Relaxed structures: Cmcm CaPtO3(010) on R-3m RbPrSe2(0001)

4 cells of CaPtO3(010) on 6 of RbPrSe2(0001), with [001] along [1-100]; the film is strained by +4.5% and +3.1% in the plane and −3.5% along its normal. The learned potential PET-MAD placed the film on the substrate, for up to three pairs of terminations. DFT then relaxed up to 6 Å on each side of the interface, with the rest of the substrate held and the rest of the film rigid, and the same atoms of each slab alone.

The interface (40 Ca, 120 O, 18 Pr, 40 Pt, 18 Rb and 36 Se atoms), relaxed in r2SCAN+rVV10:
272
Lattice="-6.5667 -3.7913 0 6.5667 -11.3739 0 0 0 60.48" pbc="T T F"
Rb 2.159 -11.393 6.763
Rb -0.03 -7.602 6.763
Rb -2.218 -3.811 6.763
Se -0.003 -12.639 8.822
Se 4.372 -12.639 8.787
Se -2.192 -8.848 8.822
Se 2.183 -8.848 8.787
Se -4.381 -5.056 8.822
Se -0.006 -5.057 8.787
Pr 4.394 -10.101 10.421
Pr 2.205 -6.309 10.421
Pr 0.016 -2.518 10.421
Pr 2.167 -13.912 10.452
Pr -0.022 -10.121 10.452
Pr -2.21 -6.33 10.452
Se 2.189 -11.374 12.079
Se 0 -7.583 12.079
Se 4.378 -7.583 12.079
Se -2.189 -3.791 12.079
Se 2.189 -3.791 12.079
Se 0 0 12.079
Rb 0 -12.638 14.417
Rb -2.189 -8.846 14.417
Rb 2.189 -8.846 14.417
Rb -4.378 -5.055 14.417
Rb 0 -5.055 14.417
Rb -2.189 -1.264 14.417
Se 0 -10.11 16.756
Se 4.378 -10.11 16.756
Se -2.189 -6.319 16.756
Se 2.189 -6.319 16.756
Se -4.378 -2.527 16.756
Se 0 -2.527 16.756
Pr 2.189 -11.374 18.378
Pr 0 -7.583 18.378
Pr 4.378 -7.583 18.378
Pr -2.189 -3.791 18.378
Pr 2.189 -3.791 18.378
Pr 0 0 18.378
Se 0 -12.638 20.001
Se -2.189 -8.846 20.001
Se 2.189 -8.846 20.001
Se -4.378 -5.055 20.001
Se 0 -5.055 20.001
Se -2.189 -1.264 20.001
Rb 0 -10.11 22.34
Rb 4.378 -10.11 22.34
Rb -2.189 -6.319 22.34
Rb 2.189 -6.319 22.34
Rb -4.378 -2.527 22.34
Rb 0 -2.527 22.34
Se 4.313 -7.576 24.616
Se -0.027 -0.06 24.616
Se 2.243 -11.342 24.655
Se 2.129 -3.826 24.71
Se 0.031 -7.516 24.752
Se -2.117 -3.798 24.752
Pr -0.018 -12.648 26.145
Pr 4.38 -12.625 26.308
Pr 2.201 -8.851 26.308
Pr -2.186 -8.816 26.28
Pr -4.35 -5.069 26.28
Pr -0.007 -5.059 26.495
Se 2.053 -13.898 27.769
Se -0.064 -10.229 27.769
Se 4.493 -10.044 27.985
Se -2.274 -6.368 28.025
Se 2.324 -6.342 27.986
Se 0.047 -2.4 27.986
Rb 2.248 -11.338 30.051
Rb 0.47 -8.115 30.092
Rb -2.418 -3.11 30.093
Ca -0.175 -14.652 30.494
Ca -1.836 -11.777 30.493
Ca -3.446 -8.897 30.628
Ca -5.053 -6.114 30.628
O 1.682 -13.584 31.482
O 4.559 -11.934 31.467
O 0.019 -10.704 31.482
O 2.886 -9.037 31.467
O -1.62 -7.86 31.561
O 1.284 -6.163 31.564
O -3.242 -5.051 31.561
O -0.32 -3.384 31.564
O -0.994 -13.208 31.941
O -2.619 -10.377 32.006
O -5.921 -4.657 32.006
O -4.263 -7.513 32.091
Pt 0.654 -12.257 32.71
Pt 3.92 -10.371 32.694
Pt 2.287 -7.52 32.747
Pt -0.994 -1.837 32.747
Pt -0.979 -9.411 32.752
Pt -2.603 -6.555 32.787
Pt 0.646 -4.679 32.797
Pt -4.264 -3.721 32.752
O 2.289 -11.313 33.462
O 0.653 -8.463 33.497
O -0.98 -5.617 33.535
O -2.627 -2.78 33.497
O 4.999 -11.615 33.947
O 3.382 -8.815 33.946
O 1.202 -13.814 33.96
O -0.42 -11.004 33.96
O -2.052 -8.152 34.007
O 1.75 -5.967 34.013
O -3.71 -5.279 34.008
O 0.082 -3.078 34.014
Ca -0.99 -13.208 35.126
Ca 3.111 -12.725 35.092
Ca -2.631 -10.358 35.136
Ca 1.477 -9.894 35.091
Ca -4.266 -7.517 35.135
Ca -0.161 -7.048 35.119
Ca -5.909 -4.68 35.137
Ca -1.81 -4.192 35.12
O 0.926 -12.103 36.252
O 3.666 -10.516 36.25
O -0.715 -9.259 36.252
O 2.024 -7.672 36.25
O -2.357 -6.416 36.252
O 0.382 -4.829 36.25
O -3.999 -3.573 36.252
O -1.259 -1.985 36.25
O -0.164 -14.627 36.732
O -1.806 -11.784 36.732
O -3.447 -8.94 36.732
O -5.089 -6.097 36.732
Pt 1.475 -13.677 37.487
Pt 4.76 -11.785 37.484
Pt -0.167 -10.834 37.487
Pt 3.118 -8.941 37.484
Pt -1.808 -7.99 37.487
Pt 1.477 -6.098 37.484
Pt -3.45 -5.147 37.487
Pt -0.165 -3.255 37.484
O 3.117 -12.726 38.241
O 1.475 -9.883 38.241
O -0.166 -7.039 38.241
O -1.808 -4.196 38.241
O 0.382 -12.408 38.723
O 4.212 -10.211 38.72
O -1.26 -9.565 38.723
O 2.57 -7.367 38.72
O -2.902 -6.721 38.723
O 0.928 -4.524 38.72
O -4.543 -3.878 38.723
O -0.714 -1.68 38.72
Ca -0.167 -14.626 39.872
Ca -1.808 -11.783 39.872
Ca 2.294 -11.306 39.853
Ca -3.45 -8.939 39.872
Ca 0.652 -8.463 39.853
Ca -5.092 -6.096 39.872
Ca -0.989 -5.619 39.853
Ca -2.631 -2.776 39.853
O 1.747 -13.525 41.003
O 4.487 -11.937 41.001
O 0.106 -10.681 41.003
O 2.845 -9.094 41.001
O -1.536 -7.838 41.003
O 1.203 -6.25 41.001
O -3.178 -4.994 41.003
O -0.439 -3.407 41.001
O -0.985 -13.205 41.483
O -2.626 -10.362 41.483
O -4.268 -7.518 41.483
O -5.91 -4.675 41.483
Pt 0.654 -12.255 42.238
Pt 3.939 -10.363 42.235
Pt -0.987 -9.412 42.238
Pt 2.297 -7.52 42.235
Pt -2.629 -6.568 42.238
Pt 0.656 -4.676 42.235
Pt -4.271 -3.725 42.238
Pt -0.986 -1.833 42.235
O 2.296 -11.304 42.992
O 0.655 -8.461 42.992
O -0.987 -5.617 42.992
O -2.629 -2.774 42.992
O 1.202 -13.83 43.473
O 5.032 -11.633 43.471
O -0.439 -10.986 43.473
O 3.391 -8.789 43.471
O -2.081 -8.143 43.473
O 1.749 -5.946 43.471
O -3.723 -5.299 43.473
O 0.107 -3.102 43.471
Ca -0.988 -13.205 44.622
Ca 3.115 -12.728 44.604
Ca -2.629 -10.361 44.622
Ca 1.473 -9.884 44.604
Ca -4.271 -7.518 44.622
Ca -0.168 -7.041 44.604
Ca -5.913 -4.674 44.622
Ca -1.81 -4.197 44.604
O 0.926 -12.103 45.754
O 3.666 -10.516 45.751
O -0.715 -9.259 45.754
O 2.024 -7.672 45.751
O -2.357 -6.416 45.754
O 0.382 -4.829 45.751
O -3.999 -3.573 45.754
O -1.259 -1.985 45.751
O -0.164 -14.627 46.234
O -1.806 -11.784 46.234
O -3.447 -8.94 46.234
O -5.089 -6.097 46.234
Pt 1.475 -13.677 46.988
Pt 4.76 -11.785 46.986
Pt -0.167 -10.834 46.988
Pt 3.118 -8.941 46.986
Pt -1.808 -7.99 46.988
Pt 1.477 -6.098 46.986
Pt -3.45 -5.147 46.988
Pt -0.165 -3.255 46.986
O 3.117 -12.726 47.742
O 1.475 -9.883 47.742
O -0.166 -7.039 47.742
O -1.808 -4.196 47.742
O 0.382 -12.408 48.224
O 4.212 -10.211 48.221
O -1.26 -9.565 48.224
O 2.57 -7.367 48.221
O -2.902 -6.721 48.224
O 0.928 -4.524 48.221
O -4.543 -3.878 48.224
O -0.714 -1.68 48.221
Ca -0.167 -14.625 49.354
Ca -1.809 -11.781 49.354
Ca 2.293 -11.306 49.36
Ca -3.45 -8.938 49.354
Ca 0.652 -8.463 49.36
Ca -5.092 -6.094 49.354
Ca -0.99 -5.619 49.36
Ca -2.632 -2.776 49.36
O 1.696 -13.546 50.505
O 4.536 -11.912 50.505
O 0.055 -10.702 50.505
O 2.894 -9.068 50.505
O -1.587 -7.859 50.505
O 1.252 -6.225 50.505
O -3.229 -5.015 50.505
O -0.389 -3.381 50.505
O -0.986 -13.202 50.981
O -2.628 -10.359 50.981
O -4.27 -7.516 50.981
O -5.911 -4.672 50.981
Pt 0.6 -12.285 51.74
Pt 3.994 -10.329 51.739
Pt -1.042 -9.441 51.74
Pt 2.352 -7.485 51.739
Pt -2.684 -6.598 51.74
Pt 0.711 -4.642 51.739
Pt -4.325 -3.754 51.74
Pt -0.931 -1.798 51.739
O 2.297 -11.306 52.376
O 0.655 -8.462 52.376
O -0.987 -5.619 52.376
O -2.629 -2.775 52.376
O 1.254 -13.803 52.985
O 4.98 -11.655 52.983
O -0.388 -10.959 52.985
O 3.339 -8.811 52.983
O -2.029 -8.116 52.985
O 1.697 -5.968 52.983
O -3.671 -5.272 52.985
O 0.055 -3.124 52.983
Ca 3.116 -12.727 53.697
Ca 1.474 -9.884 53.697
Ca -0.167 -7.04 53.697
Ca -1.809 -4.197 53.697

The strained slab of Cmcm CaPtO3(010) alone (40 Ca, 120 O and 40 Pt atoms), relaxed in r2SCAN+rVV10:
200
Lattice="-6.5667 -3.7913 0 6.5667 -11.3739 0 0 0 36" pbc="T T F"
Ca -0.166 -14.628 6.56
Ca -1.808 -11.784 6.56
Ca -3.45 -8.941 6.56
Ca -5.091 -6.097 6.56
O 1.697 -13.553 7.269
O 4.538 -11.912 7.269
O 0.055 -10.71 7.269
O 2.896 -9.069 7.269
O -1.587 -7.866 7.269
O 1.255 -6.225 7.269
O -3.228 -5.023 7.269
O -0.387 -3.382 7.269
O -0.987 -13.206 7.874
O -2.629 -10.363 7.874
O -4.27 -7.519 7.874
O -5.912 -4.676 7.874
Pt 0.706 -12.229 8.511
Pt 3.887 -10.392 8.511
Pt -0.936 -9.386 8.511
Pt 2.245 -7.549 8.511
Pt -2.578 -6.543 8.511
Pt 0.604 -4.705 8.511
Pt -4.219 -3.699 8.511
Pt -1.038 -1.862 8.511
O 2.296 -11.311 9.269
O 0.655 -8.468 9.269
O -0.987 -5.624 9.269
O -2.629 -2.781 9.269
O 1.245 -13.814 9.747
O 4.989 -11.652 9.747
O -0.396 -10.971 9.747
O 3.348 -8.808 9.747
O -2.038 -8.127 9.747
O 1.706 -5.965 9.747
O -3.68 -5.284 9.747
O 0.064 -3.121 9.747
Ca -0.985 -13.209 10.878
Ca 3.117 -12.733 10.885
Ca -2.627 -10.366 10.878
Ca 1.475 -9.89 10.885
Ca -4.269 -7.522 10.878
Ca -0.166 -7.046 10.885
Ca -5.91 -4.679 10.878
Ca -1.808 -4.203 10.885
O 0.927 -12.107 12.016
O 3.666 -10.519 12.013
O -0.715 -9.263 12.016
O 2.025 -7.676 12.013
O -2.356 -6.42 12.016
O 0.383 -4.832 12.013
O -3.998 -3.576 12.016
O -1.259 -1.989 12.013
O -0.163 -14.631 12.496
O -1.805 -11.787 12.496
O -3.447 -8.944 12.496
O -5.088 -6.1 12.496
Pt 4.761 -11.789 13.248
Pt 3.119 -8.945 13.248
Pt 1.477 -6.102 13.248
Pt -0.164 -3.258 13.248
Pt 1.476 -13.681 13.25
Pt -0.166 -10.837 13.25
Pt -1.807 -7.994 13.25
Pt -3.449 -5.15 13.25
O 3.118 -12.73 14.005
O 1.476 -9.886 14.005
O -0.166 -7.043 14.005
O -1.807 -4.199 14.005
O 0.382 -12.412 14.486
O 4.212 -10.214 14.483
O -1.259 -9.568 14.486
O 2.571 -7.371 14.483
O -2.901 -6.725 14.486
O 0.929 -4.527 14.483
O -4.543 -3.881 14.486
O -0.713 -1.684 14.483
Ca -0.166 -14.63 15.635
Ca -1.808 -11.787 15.635
Ca 2.295 -11.31 15.616
Ca -3.45 -8.943 15.635
Ca 0.653 -8.466 15.616
Ca -5.091 -6.1 15.635
Ca -0.989 -5.623 15.616
Ca -2.63 -2.779 15.616
O 1.748 -13.528 16.766
O 4.487 -11.941 16.764
O 0.106 -10.685 16.766
O 2.846 -9.098 16.764
O -1.535 -7.841 16.766
O 1.204 -6.254 16.764
O -3.177 -4.998 16.766
O -0.438 -3.411 16.764
O -0.984 -13.209 17.246
O -2.626 -10.365 17.246
O -4.268 -7.522 17.246
O -5.909 -4.678 17.246
Pt 0.655 -12.259 18.001
Pt 3.94 -10.367 17.998
Pt -0.987 -9.415 18.001
Pt 2.298 -7.523 17.998
Pt -2.628 -6.572 18.001
Pt 0.656 -4.68 17.998
Pt -4.27 -3.728 18.001
Pt -0.985 -1.836 17.998
O 2.297 -11.308 18.755
O 0.655 -8.464 18.755
O -0.987 -5.621 18.755
O -2.628 -2.777 18.755
O 1.203 -13.833 19.237
O 5.033 -11.636 19.234
O -0.439 -10.99 19.237
O 3.391 -8.793 19.234
O -2.08 -8.146 19.237
O 1.75 -5.949 19.234
O -3.722 -5.303 19.237
O 0.108 -3.106 19.234
Ca -0.987 -13.208 20.385
Ca 3.116 -12.731 20.367
Ca -2.629 -10.365 20.385
Ca 1.474 -9.888 20.367
Ca -4.27 -7.521 20.385
Ca -0.168 -7.045 20.367
Ca -5.912 -4.678 20.385
Ca -1.809 -4.201 20.367
O 0.927 -12.107 21.517
O 3.666 -10.519 21.514
O -0.715 -9.263 21.517
O 2.025 -7.676 21.514
O -2.356 -6.42 21.517
O 0.383 -4.832 21.514
O -3.998 -3.576 21.517
O -1.259 -1.989 21.514
O -0.163 -14.631 21.997
O -1.805 -11.787 21.997
O -3.447 -8.944 21.997
O -5.088 -6.1 21.997
Pt 4.761 -11.789 22.749
Pt 3.119 -8.945 22.749
Pt 1.477 -6.102 22.749
Pt -0.164 -3.258 22.749
Pt 1.476 -13.681 22.752
Pt -0.166 -10.837 22.752
Pt -1.807 -7.994 22.752
Pt -3.449 -5.15 22.752
O 3.118 -12.73 23.506
O 1.476 -9.886 23.506
O -0.166 -7.043 23.506
O -1.807 -4.199 23.506
O 0.382 -12.412 23.987
O 4.212 -10.214 23.985
O -1.259 -9.568 23.987
O 2.571 -7.371 23.985
O -2.901 -6.725 23.987
O 0.929 -4.527 23.985
O -4.543 -3.881 23.987
O -0.713 -1.684 23.985
Ca -0.166 -14.628 25.118
Ca -1.808 -11.785 25.118
Ca 2.294 -11.31 25.123
Ca -3.45 -8.941 25.118
Ca 0.652 -8.466 25.123
Ca -5.091 -6.098 25.118
Ca -0.989 -5.623 25.123
Ca -2.631 -2.779 25.123
O 1.697 -13.549 26.268
O 4.536 -11.915 26.268
O 0.055 -10.706 26.268
O 2.895 -9.072 26.268
O -1.586 -7.862 26.268
O 1.253 -6.229 26.268
O -3.228 -5.019 26.268
O -0.389 -3.385 26.268
O -0.986 -13.206 26.744
O -2.627 -10.363 26.744
O -4.269 -7.519 26.744
O -5.911 -4.676 26.744
Pt 0.601 -12.288 27.503
Pt 3.995 -10.332 27.502
Pt -1.041 -9.445 27.503
Pt 2.353 -7.489 27.502
Pt -2.683 -6.601 27.503
Pt 0.711 -4.645 27.502
Pt -4.325 -3.758 27.503
Pt -0.93 -1.802 27.502
O 2.297 -11.309 28.139
O 0.656 -8.466 28.139
O -0.986 -5.622 28.139
O -2.628 -2.779 28.139
O 1.255 -13.806 28.748
O 4.981 -11.658 28.746
O -0.387 -10.963 28.748
O 3.339 -8.815 28.746
O -2.029 -8.12 28.748
O 1.698 -5.971 28.746
O -3.67 -5.276 28.748
O 0.056 -3.128 28.746
Ca 3.117 -12.731 29.46
Ca 1.475 -9.887 29.46
Ca -0.166 -7.044 29.46
Ca -1.808 -4.2 29.46

The interface (40 Ca, 120 O, 18 Pr, 40 Pt, 18 Rb and 36 Se atoms), relaxed in r2SCAN+rVV10:
272
Lattice="-6.5667 -3.7913 0 6.5667 -11.3739 0 0 0 60.48" pbc="T T F"
Rb 2.159 -11.393 6.844
Rb -0.03 -7.602 6.844
Rb -2.218 -3.811 6.844
Se -0.003 -12.639 8.903
Se 4.372 -12.639 8.868
Se -2.192 -8.848 8.903
Se 2.183 -8.848 8.868
Se -4.381 -5.056 8.903
Se -0.006 -5.057 8.868
Pr 2.167 -13.912 10.533
Pr -0.022 -10.121 10.533
Pr 4.394 -10.101 10.502
Pr -2.21 -6.33 10.533
Pr 2.205 -6.309 10.502
Pr 0.016 -2.518 10.502
Se 2.189 -11.374 12.16
Se 0 -7.583 12.16
Se 4.378 -7.583 12.16
Se -2.189 -3.791 12.16
Se 2.189 -3.791 12.16
Se 0 0 12.16
Rb 0 -12.638 14.498
Rb -2.189 -8.846 14.498
Rb 2.189 -8.846 14.498
Rb -4.378 -5.055 14.498
Rb 0 -5.055 14.498
Rb -2.189 -1.264 14.498
Se 0 -10.11 16.837
Se 4.378 -10.11 16.837
Se -2.189 -6.319 16.837
Se 2.189 -6.319 16.837
Se -4.378 -2.527 16.837
Se 0 -2.527 16.837
Pr 2.189 -11.374 18.459
Pr 0 -7.583 18.459
Pr 4.378 -7.583 18.459
Pr -2.189 -3.791 18.459
Pr 2.189 -3.791 18.459
Pr 0 0 18.459
Se 0 -12.638 20.082
Se -2.189 -8.846 20.082
Se 2.189 -8.846 20.082
Se -4.378 -5.055 20.082
Se 0 -5.055 20.082
Se -2.189 -1.264 20.082
Rb 0 -10.11 22.421
Rb 4.378 -10.11 22.421
Rb -2.189 -6.319 22.421
Rb 2.189 -6.319 22.421
Rb -4.378 -2.527 22.421
Rb 0 -2.527 22.421
Se 4.339 -7.651 24.7
Se 0.059 -7.556 24.748
Se 2.117 -3.802 24.702
Se 2.258 -11.368 24.815
Se -2.143 -3.745 24.817
Se -0.051 -0.038 24.762
Pr -2.211 -8.869 26.233
Pr 0.022 -12.66 26.344
Pr -4.377 -5.04 26.346
Pr 2.188 -8.846 26.409
Pr 0.008 -5.07 26.412
Pr -2.186 -1.269 26.524
Se -0.121 -10.119 27.801
Se -2.243 -6.439 27.807
Se -4.426 -2.565 27.983
Se 4.432 -10.009 28.121
Se 2.291 -6.276 28.137
Se 0.113 -2.54 28.11
Rb 1.855 -11.129 30.067
Rb -0.153 -7.717 30.079
Rb -2.122 -4.226 30.066
Ca 3.935 -7.315 30.749
Ca 2.289 -4.459 30.769
Ca 5.589 -10.164 30.897
Ca 0.646 -1.601 30.908
O -0.482 -11.778 31.624
O -2.15 -8.922 31.583
O 1.826 -6.629 31.639
O -3.785 -6.046 31.632
O 3.465 -9.481 31.659
O 0.17 -3.783 31.66
O -5.434 -3.241 31.699
O -1.46 -0.946 31.69
O 0.712 -9.284 32.073
O -1.052 -6.229 32.086
O 2.393 -12.207 32.243
O -2.75 -3.301 32.283
Pt -0.936 -10.128 32.835
Pt -2.585 -7.268 32.84
Pt 0.705 -12.975 32.916
Pt 3.902 -11.128 32.921
Pt 2.26 -8.281 32.864
Pt 0.61 -5.426 32.867
Pt -4.232 -4.429 32.924
Pt -1.029 -2.582 32.927
O 5.572 -10.129 33.611
O 3.939 -7.294 33.581
O 2.309 -4.471 33.581
O 0.671 -1.641 33.614
O -1.483 -8.54 34.04
O 0.138 -11.367 34.084
O 2.799 -9.845 34.102
O 1.153 -7.017 34.071
O -3.122 -5.722 34.092
O -0.47 -4.179 34.107
O -4.809 -2.873 34.147
O -2.09 -1.306 34.144
Ca 4.754 -8.713 35.192
Ca 3.122 -5.884 35.176
Ca 1.488 -3.056 35.197
Ca -0.165 -0.197 35.204
Ca 2.298 -12.045 35.276
Ca 0.654 -9.203 35.263
Ca -0.987 -6.359 35.265
Ca -2.627 -3.513 35.276
O 0.383 -13.146 36.367
O 4.21 -10.942 36.369
O -1.258 -10.302 36.367
O 2.569 -8.098 36.369
O -2.9 -7.459 36.367
O 0.927 -5.255 36.369
O -4.542 -4.615 36.367
O -0.715 -2.411 36.369
O 1.478 -10.622 36.85
O -0.163 -7.779 36.85
O -1.805 -4.935 36.85
O -3.446 -2.092 36.85
Pt -0.164 -11.572 37.602
Pt 3.118 -9.672 37.604
Pt -1.806 -8.728 37.602
Pt 1.476 -6.829 37.604
Pt -3.448 -5.885 37.602
Pt -0.166 -3.985 37.604
Pt -5.089 -3.041 37.602
Pt -1.807 -1.142 37.604
O 4.76 -8.721 38.358
O 3.118 -5.878 38.358
O 1.476 -3.034 38.358
O -0.165 -0.191 38.358
O 0.929 -12.841 38.837
O 3.666 -11.247 38.84
O -0.713 -9.998 38.837
O 2.024 -8.403 38.84
O -2.354 -7.154 38.837
O 0.383 -5.56 38.84
O -3.996 -4.311 38.837
O -1.259 -2.716 38.84
Ca 1.476 -10.622 39.989
Ca 5.578 -10.145 39.97
Ca -0.166 -7.778 39.989
Ca 3.937 -7.301 39.97
Ca -1.808 -4.935 39.989
Ca 2.295 -4.458 39.97
Ca -3.449 -2.091 39.989
Ca 0.653 -1.615 39.97
O -0.438 -11.724 41.118
O 3.39 -9.52 41.12
O -2.079 -8.881 41.118
O 1.748 -6.676 41.12
O -3.721 -6.037 41.118
O 0.106 -3.833 41.12
O -5.363 -3.194 41.118
O -1.535 -0.99 41.12
O 2.299 -12.044 41.6
O 0.658 -9.201 41.6
O -0.984 -6.357 41.6
O -2.626 -3.514 41.6
Pt 0.657 -12.993 42.352
Pt 3.939 -11.094 42.355
Pt -0.985 -10.15 42.352
Pt 2.297 -8.251 42.355
Pt -2.627 -7.306 42.352
Pt 0.655 -5.407 42.355
Pt -4.268 -4.463 42.352
Pt -0.986 -2.564 42.355
O 5.58 -10.143 43.109
O 3.939 -7.3 43.109
O 2.297 -4.456 43.109
O 0.655 -1.613 43.109
O 0.108 -11.419 43.588
O 2.845 -9.825 43.59
O -1.533 -8.576 43.588
O 1.203 -6.982 43.59
O -3.175 -5.732 43.588
O -0.438 -4.138 43.59
O -4.817 -2.889 43.588
O -2.08 -1.295 43.59
Ca 2.297 -12.043 44.739
Ca 0.655 -9.2 44.739
Ca 4.758 -8.723 44.721
Ca -0.987 -6.356 44.739
Ca 3.116 -5.88 44.721
Ca -2.628 -3.513 44.739
Ca 1.474 -3.036 44.721
Ca -0.167 -0.193 44.721
O 0.383 -13.146 45.868
O 4.21 -10.942 45.871
O -1.258 -10.302 45.868
O 2.569 -8.098 45.871
O -2.9 -7.459 45.868
O 0.927 -5.255 45.871
O -4.542 -4.615 45.868
O -0.715 -2.411 45.871
O 1.478 -10.622 46.351
O -0.163 -7.779 46.351
O -1.805 -4.935 46.351
O -3.446 -2.092 46.351
Pt -0.164 -11.572 47.103
Pt 3.118 -9.672 47.106
Pt -1.806 -8.728 47.103
Pt 1.476 -6.829 47.106
Pt -3.448 -5.885 47.103
Pt -0.166 -3.985 47.106
Pt -5.089 -3.041 47.103
Pt -1.807 -1.142 47.106
O 4.76 -8.721 47.86
O 3.118 -5.878 47.86
O 1.476 -3.034 47.86
O -0.165 -0.191 47.86
O 0.929 -12.841 48.338
O 3.666 -11.247 48.341
O -0.713 -9.998 48.338
O 2.024 -8.403 48.341
O -2.354 -7.154 48.338
O 0.383 -5.56 48.341
O -3.996 -4.311 48.338
O -1.259 -2.716 48.341
Ca 5.579 -10.144 49.409
Ca 3.937 -7.301 49.409
Ca 2.296 -4.457 49.409
Ca 0.654 -1.614 49.409
Ca 1.476 -10.621 49.55
Ca -0.166 -7.778 49.55
Ca -1.807 -4.934 49.55
Ca -3.449 -2.091 49.55
O -0.511 -11.768 50.64
O 3.462 -9.47 50.642
O -2.153 -8.924 50.64
O 1.821 -6.627 50.642
O -3.794 -6.081 50.64
O 0.179 -3.784 50.642
O -5.436 -3.237 50.64
O -1.463 -0.94 50.642
O 2.3 -12.044 51.173
O 0.658 -9.2 51.173
O -0.983 -6.357 51.173
O -2.625 -3.513 51.173
Pt 0.555 -13.048 51.853
Pt 4.04 -11.033 51.853
Pt -1.087 -10.204 51.853
Pt 2.398 -8.19 51.853
Pt -2.728 -7.361 51.853
Pt 0.756 -5.346 51.853
Pt -4.37 -4.518 51.853
Pt -0.885 -2.503 51.853
O 5.573 -10.13 52.658
O 3.932 -7.287 52.658
O 2.29 -4.443 52.658
O 0.648 -1.6 52.658
O 0.143 -11.388 53.082
O 2.807 -9.848 53.081
O -1.499 -8.544 53.082
O 1.166 -7.005 53.081
O -3.14 -5.701 53.082
O -0.476 -4.161 53.081
O -4.782 -2.857 53.082
O -2.118 -1.318 53.081
Ca 2.296 -12.037 53.62
Ca 0.655 -9.194 53.62
Ca -0.987 -6.35 53.62
Ca -2.629 -3.507 53.62
